Relaxed crystal structures

IrSi64 (R-3m), relaxed in r2SCAN:
{"group": "R-3m", "cell": {"a": 15.427, "c": 18.962}, "sites": [["Ir", "3a", 0, 0, 0], ["Si", "6c", 0, 0, 0.185], ["Si", "6c", 0, 0, 0.3105], ["Si", "18h", 0.083, 0.917, 0.3538], ["Si", "18h", 0.0831, 0.9169, 0.4785], ["Si", "18h", 0.0846, 0.9154, 0.8526], ["Si", "18h", 0.0873, 0.9127, 0.9761], ["Si", "18h", 0.1659, 0.8341, 0.6428], ["Si", "18h", 0.1664, 0.8336, 0.1482], ["Si", "36i", 0.0002, 0.2501, 0.6867], ["Si", "36i", 0.0006, 0.251, 0.8109]]}

Ni3Si4 (C2/m), relaxed in r2SCAN:
{"group": "C2/m", "cell": {"a": 10.77, "b": 3.615, "c": 4.636, "beta": 104.3}, "sites": [["Ni", "2a", 0, 0, 0], ["Ni", "4i", 0.2147, 0, 0.328], ["Si", "4i", 0.4325, 0, 0.6699], ["Si", "4i", 0.1784, 0, 0.8201]]}

Ca2LaSi4 (Immm), relaxed in r2SCAN:
{"group": "Immm", "cell": {"a": 3.916, "b": 4.528, "c": 17.909}, "sites": [["Ca", "4i", 0, 0, 0.1835], ["La", "2b", 0, 0.5, 0.5], ["Si", "4i", 0, 0, 0.3565], ["Si", "4j", 0.5, 0, 0.4331]]}

Ca3Si4 (Immm), relaxed in r2SCAN:
{"group": "Immm", "cell": {"a": 3.89, "b": 4.502, "c": 17.836}, "sites": [["Ca", "4i", 0, 0, 0.1839], ["Ca", "2b", 0, 0.5, 0.5], ["Si", "4i", 0, 0, 0.3569], ["Si", "4j", 0.5, 0, 0.4334]]}
